Relaxed structures from a DFT study of these cases:
- Ge in place of one Mo atom in the top plane of the Mo(111) surface
- Ge in place of one Mo atom 0.7 Å below the Mo(111) surface
- Ge in place of one Mo atom 2.5 Å below the Mo(111) surface
- Ge in place of one Mo atom 5.2 Å below the Mo(111) surface

They can include metastable forms, forms that only their symmetry keeps from distorting, and reference structures, such as a clean host or a free molecule. Many lattices were held, and may come from another functional. Learned potentials proposed many of the starting structures, and made any amorphous part.

A slab (1 Ge and 35 Mo atoms), relaxed in rev-vdW-DF2 with the first 9 atoms held:
36
Lattice="7.7127 0 0 -3.8564 6.6794 0 0 0 23.5" pbc="T T F"
Mo 2.571 0 5.5
Mo -1.286 2.227 5.5
Mo 2.571 4.453 5.5
Mo 5.142 0 6.409
Mo 1.286 2.227 6.409
Mo -2.571 4.453 6.409
Mo 0 0 7.318
Mo 3.856 2.227 7.318
Mo 0 4.453 7.318
Mo 2.572 0.002 8.076
Mo 6.425 2.226 8.076
Mo 2.572 4.451 8.076
Mo 5.141 0.001 9.06
Mo 1.287 2.227 9.06
Mo 5.141 4.452 9.06
Mo 0 0 9.957
Mo 3.856 2.227 9.962
Mo 0 4.453 9.957
Mo -1.279 2.227 10.904
Mo 2.568 4.459 10.904
Mo -1.289 6.674 10.904
Mo 1.266 2.227 11.812
Mo -2.562 4.469 11.812
Mo 1.295 6.663 11.812
Mo 3.856 2.227 12.636
Mo 0 0 12.722
Mo 0 4.453 12.722
Mo 2.6 0.051 13.659
Mo 6.369 2.227 13.66
Mo 2.6 4.402 13.66
Mo 1.258 2.226 14.437
Mo -2.557 4.477 14.437
Mo 1.299 6.656 14.436
Mo 0 0 15.16
Mo 0 4.453 15.16
Ge 3.856 2.227 15.286

A slab (1 Ge and 35 Mo atoms), relaxed in rev-vdW-DF2 with the first 9 atoms held:
36
Lattice="7.7127 0 0 -3.8564 6.6794 0 0 0 23.5" pbc="T T F"
Mo 2.571 0 5.5
Mo -1.286 2.227 5.5
Mo 2.571 4.453 5.5
Mo 5.142 0 6.409
Mo 1.286 2.227 6.409
Mo -2.571 4.453 6.409
Mo 0 0 7.318
Mo 3.856 2.227 7.318
Mo 0 4.453 7.318
Mo 2.574 0 8.073
Mo 6.426 2.224 8.073
Mo 2.569 4.456 8.073
Mo 5.142 0 9.069
Mo 1.286 2.227 9.052
Mo -2.571 4.453 9.052
Mo 0.01 0 9.952
Mo 3.851 2.235 9.952
Mo -0.005 4.444 9.952
Mo 2.563 0 10.89
Mo -1.281 2.233 10.89
Mo 2.575 4.446 10.89
Mo 5.142 0 11.756
Mo 1.285 2.226 11.804
Mo -2.571 4.453 11.804
Mo 7.685 0 12.685
Mo 3.871 2.202 12.685
Mo 0.014 4.478 12.685
Mo 2.569 0 13.697
Mo -1.285 2.228 13.698
Mo 2.572 4.451 13.697
Mo 1.286 2.226 14.434
Mo -2.571 4.453 14.434
Ge 5.142 0 14.609
Mo 0.06 0 15.126
Mo 3.827 2.279 15.126
Mo -0.03 4.4 15.127

A slab (1 Ge and 35 Mo atoms), relaxed in rev-vdW-DF2 with the first 9 atoms held:
36
Lattice="7.7127 0 0 -3.8564 6.6794 0 0 0 23.5" pbc="T T F"
Mo 2.571 0 5.5
Mo -1.286 2.227 5.5
Mo 2.571 4.453 5.5
Mo 5.142 0 6.409
Mo 1.286 2.227 6.409
Mo -2.571 4.453 6.409
Mo 0 0 7.318
Mo 3.856 2.227 7.318
Mo 0 4.453 7.318
Mo 2.571 0 8.072
Mo -1.286 2.226 8.072
Mo 2.571 4.453 8.072
Mo 5.148 0.01 9.057
Mo 1.291 2.217 9.056
Mo 5.13 4.453 9.056
Mo 0 4.453 9.945
Mo 0 0 9.954
Mo 3.856 2.226 9.954
Mo -1.278 2.239 10.908
Mo 2.557 4.453 10.908
Mo -1.278 6.667 10.908
Mo 5.16 0.032 11.786
Mo 1.304 2.195 11.786
Mo 5.105 4.453 11.786
Ge 0 4.453 12.622
Mo 0 0 12.7
Mo 3.856 2.227 12.7
Mo 2.571 0.001 13.726
Mo 6.426 2.225 13.726
Mo 2.572 4.453 13.726
Mo 1.285 2.228 14.408
Mo -2.569 4.453 14.408
Mo 1.285 6.679 14.408
Mo 0.001 0 15.143
Mo 3.856 2.226 15.143
Mo 0.001 4.454 15.165

A slab (1 Ge and 35 Mo atoms), relaxed in rev-vdW-DF2 with the first 9 atoms held:
36
Lattice="7.7127 0 0 -3.8564 6.6794 0 0 0 23.5" pbc="T T F"
Mo 2.571 0 5.5
Mo -1.286 2.227 5.5
Mo 2.571 4.453 5.5
Mo 5.142 0 6.409
Mo 1.286 2.227 6.409
Mo -2.571 4.453 6.409
Mo 0 0 7.318
Mo 3.856 2.227 7.318
Mo 0 4.453 7.318
Mo -1.279 2.226 8.076
Mo 2.568 4.459 8.076
Mo -1.289 6.674 8.076
Mo 5.142 0 9.02
Mo 1.285 2.226 9.02
Mo -2.571 4.453 9.02
Mo 0 0 9.956
Ge 3.856 2.226 10.005
Mo 0 4.453 9.956
Mo -1.25 2.226 10.876
Mo 2.553 4.483 10.876
Mo -1.303 6.649 10.876
Mo 5.134 0.014 11.789
Mo 1.301 2.226 11.789
Mo 5.134 4.439 11.79
Mo 0 0 12.699
Mo 3.856 2.226 12.724
Mo 0 4.453 12.699
Mo -1.284 2.227 13.664
Mo 2.57 4.454 13.664
Mo -1.286 6.679 13.664
Mo 1.283 2.226 14.418
Mo -2.57 4.455 14.418
Mo 1.287 6.677 14.419
Mo 0 0 15.152
Mo 3.856 2.226 15.17
Mo 0 4.453 15.152
